Relaxed structures: P43212 ZnP2(001) on Fm-3m BaS(100)

4 cells of ZnP2(001) on 5 of BaS(100), with [010] along [01-3]; the film is strained by +0.3% and +0.3% in the plane and −0.1% along its normal. The learned potential PET-MAD placed the film on the substrate, for up to three pairs of terminations. DFT then relaxed up to 6 Å on each side of the interface, with the rest of the substrate held and the rest of the film rigid, and the same atoms of each slab alone.

The interface (30 Ba, 64 P, 30 S and 32 Zn atoms), relaxed in r2SCAN+rVV10:
156
Lattice="4.517 9.034 0 -9.034 4.517 0 0 0 50.4" pbc="T T F"
Ba -2.255 2.259 7.64
S -9.032 4.519 7.646
S -4.515 4.519 7.646
S 0.002 4.519 7.646
Ba -6.772 6.776 7.64
Ba -2.255 6.776 7.64
Ba 2.262 6.776 7.64
S -4.515 9.036 7.646
S 0.002 9.036 7.646
Ba -2.255 11.293 7.64
S -2.257 2.264 10.772
Ba -9.03 4.521 10.78
Ba -4.513 4.521 10.78
Ba 0.004 4.521 10.78
S -6.774 6.781 10.772
S -2.257 6.781 10.772
S 2.26 6.781 10.772
Ba -4.513 9.038 10.78
Ba 0.004 9.038 10.78
S -2.257 11.298 10.772
S 0 0 13.989
Ba -2.259 2.259 13.989
S -4.517 4.517 13.989
S 0 4.517 13.989
Ba -6.775 6.776 13.989
Ba -2.259 6.776 13.989
Ba 2.259 6.776 13.989
S -4.517 9.034 13.989
S 0 9.034 13.989
Ba -2.258 11.293 13.989
Ba 0 0 17.183
S -2.259 2.259 17.183
Ba -4.517 4.517 17.183
Ba 0 4.517 17.183
S -6.775 6.776 17.183
S -2.259 6.776 17.183
S 2.259 6.776 17.183
Ba -4.517 9.034 17.183
Ba 0 9.034 17.183
S -2.258 11.293 17.183
Ba -2.288 2.262 20.323
Ba 2.28 6.79 20.348
S -4.511 8.975 20.338
S 0.014 4.529 20.4
S -9.011 4.557 20.411
S -4.571 4.555 20.422
Ba -2.276 6.726 20.425
Ba -6.791 6.785 20.396
S -0.029 8.977 20.419
Ba -2.258 11.29 20.36
S -2.316 2.359 23.289
S 2.369 6.826 23.398
S -2.238 11.169 23.402
Ba -4.487 9.12 23.464
Ba -0.072 0.065 23.61
Ba 0.004 4.548 23.576
Ba 0.073 8.988 23.578
Ba -4.635 4.372 23.673
S -2.389 6.56 23.817
S -6.834 6.869 23.874
Zn -2.157 5.698 26.115
Zn -6.659 7.505 26.167
P -2.099 1.483 26.3
P -6.718 3.897 26.37
P 0.16 6.206 26.382
P -4.421 8.376 26.483
Zn -4.379 12.154 26.831
Zn 0.218 9.974 26.862
P -2.338 3.459 27.411
P 0.993 4.559 27.504
P -6.851 5.684 27.696
P -3.534 6.839 27.669
P -1.358 11.408 27.669
P -0.08 7.863 27.795
P 3.176 9.112 27.779
P -4.62 10.086 27.813
P -0.589 3.578 28.729
P -5.032 5.753 28.888
P -2.784 10.271 28.945
Zn 0.219 1.339 29.041
Zn -4.215 3.514 28.953
Zn 2.429 5.678 29.045
P 1.722 7.96 28.992
Zn -2.046 8.002 29.08
Zn -1.009 4.57 30.845
Zn -5.522 6.833 30.898
Zn 1.233 9.127 30.936
Zn -3.281 11.396 30.92
P -4.019 2.354 31.02
P -8.549 4.628 31.035
P -1.763 6.841 31.065
P -6.284 9.089 31.062
P -2.514 3.34 32.244
P -7.031 5.599 32.244
P -0.255 7.857 32.244
P -4.772 10.116 32.244
P 0.909 4.55 32.281
P -3.608 6.809 32.281
P 3.168 9.067 32.281
P -1.349 11.326 32.281
P -1.455 1.835 33.472
P -5.972 4.093 33.472
P 0.803 6.352 33.472
P -3.714 8.61 33.472
Zn 0.808 2.595 33.626
Zn -3.708 4.854 33.626
Zn 3.067 7.112 33.626
Zn -1.45 9.37 33.626
Zn -2.534 1.345 35.488
Zn -7.051 3.604 35.488
Zn -0.275 5.862 35.488
Zn -4.792 8.121 35.488
P -2.537 5.11 35.638
P -7.054 7.368 35.638
P -0.278 9.627 35.638
P -4.795 11.885 35.638
P 0.982 4.366 36.829
P -3.535 6.624 36.829
P 3.24 8.883 36.829
P -1.277 11.141 36.829
P -2.487 3.271 36.867
P -7.005 5.529 36.867
P -0.229 7.788 36.867
P -4.746 10.046 36.867
P 0.226 0.909 38.059
P -4.29 3.168 38.059
P 2.485 5.426 38.059
P -2.032 7.685 38.059
Zn -0.532 3.174 38.212
Zn -5.048 5.432 38.212
Zn 1.727 7.691 38.212
Zn -2.79 9.949 38.212
Zn -3.822 2.068 40.064
Zn -8.339 4.326 40.064
Zn -1.564 6.585 40.064
Zn -6.081 8.843 40.064
P -0.822 4.335 40.207
P -5.339 6.593 40.207
P 1.437 8.852 40.207
P -3.08 11.111 40.207
P -2.355 3.358 41.404
P -6.872 5.616 41.404
P -0.097 7.875 41.404
P -4.614 10.133 41.404
P 1.026 4.307 41.45
P -3.49 6.566 41.45
P 3.285 8.824 41.45
P -1.232 11.083 41.45
Zn -0.864 1.861 42.388
Zn -5.381 4.12 42.388
Zn 1.395 6.379 42.388
Zn -3.123 8.637 42.388
P 1.301 2.619 42.795
P -3.216 4.878 42.795
P 3.559 7.137 42.795
P -0.958 9.395 42.795

The strained slab of P43212 ZnP2(001) alone (64 P and 32 Zn atoms), relaxed in r2SCAN+rVV10:
96
Lattice="4.517 9.034 0 -9.034 4.517 0 0 0 30.24" pbc="T T F"
P -2.106 1.616 6.856
P -6.623 3.874 6.856
P 0.152 6.133 6.856
P -4.364 8.392 6.855
Zn -2.039 5.443 7.281
Zn -6.555 7.701 7.28
Zn 0.22 9.96 7.281
Zn -4.297 12.218 7.281
P 0.948 4.632 8.211
P -3.57 6.891 8.211
P 3.206 9.149 8.211
P -1.311 11.408 8.211
P -2.325 3.344 8.255
P -6.842 5.603 8.254
P -0.066 7.861 8.255
P -4.583 10.119 8.255
P -0.522 3.509 9.453
P -5.039 5.767 9.453
P 1.736 8.026 9.453
P -2.78 10.284 9.454
Zn 0.242 1.249 9.602
Zn -4.276 3.507 9.602
Zn 2.5 5.766 9.602
Zn -2.017 8.024 9.602
Zn -1.007 4.595 11.465
Zn -5.524 6.853 11.465
Zn 1.252 9.112 11.465
Zn -3.266 11.37 11.465
P -4.015 2.341 11.611
P -8.532 4.6 11.611
P -1.756 6.858 11.611
P -6.273 9.117 11.611
P -2.504 3.345 12.806
P 0.919 4.554 12.843
P -7.021 5.603 12.806
P -3.598 6.813 12.843
P -0.245 7.862 12.806
P 3.178 9.072 12.843
P -4.762 10.12 12.806
P -1.339 11.33 12.843
P -1.445 1.839 14.034
P -5.962 4.098 14.034
P 0.813 6.356 14.034
P -3.704 8.615 14.034
Zn 0.819 2.599 14.187
Zn -3.698 4.858 14.187
Zn 3.077 7.116 14.187
Zn -1.44 9.375 14.187
Zn -2.524 1.35 16.049
Zn -7.041 3.608 16.049
Zn -0.265 5.867 16.049
Zn -4.782 8.125 16.049
P -2.527 5.114 16.2
P -7.044 7.373 16.2
P -0.268 9.631 16.2
P -4.785 11.89 16.2
P -2.477 3.275 17.428
P 0.992 4.37 17.391
P -6.994 5.534 17.428
P -3.525 6.629 17.391
P -0.219 7.792 17.428
P 3.25 8.887 17.391
P -4.736 10.05 17.428
P -1.267 11.146 17.391
P 0.237 0.914 18.621
P -4.28 3.172 18.621
P 2.495 5.431 18.621
P -2.022 7.689 18.621
Zn -0.521 3.178 18.773
Zn -5.038 5.436 18.773
Zn 1.737 7.695 18.773
Zn -2.78 9.953 18.773
Zn -3.812 2.072 20.626
Zn -8.329 4.331 20.626
Zn -1.554 6.589 20.626
Zn -6.071 8.848 20.626
P -0.812 4.339 20.769
P -5.329 6.598 20.769
P 1.447 8.856 20.769
P -3.07 11.115 20.769
P -2.345 3.362 21.965
P 1.037 4.312 22.012
P -6.862 5.621 21.965
P -3.48 6.57 22.012
P -0.087 7.879 21.965
P 3.295 8.829 22.012
P -4.604 10.138 21.965
P -1.222 11.087 22.012
Zn -0.854 1.866 22.95
Zn -5.371 4.124 22.95
Zn 1.405 6.383 22.95
Zn -3.112 8.641 22.95
P 1.311 2.624 23.357
P -3.206 4.882 23.357
P 3.57 7.141 23.357
P -0.948 9.399 23.357
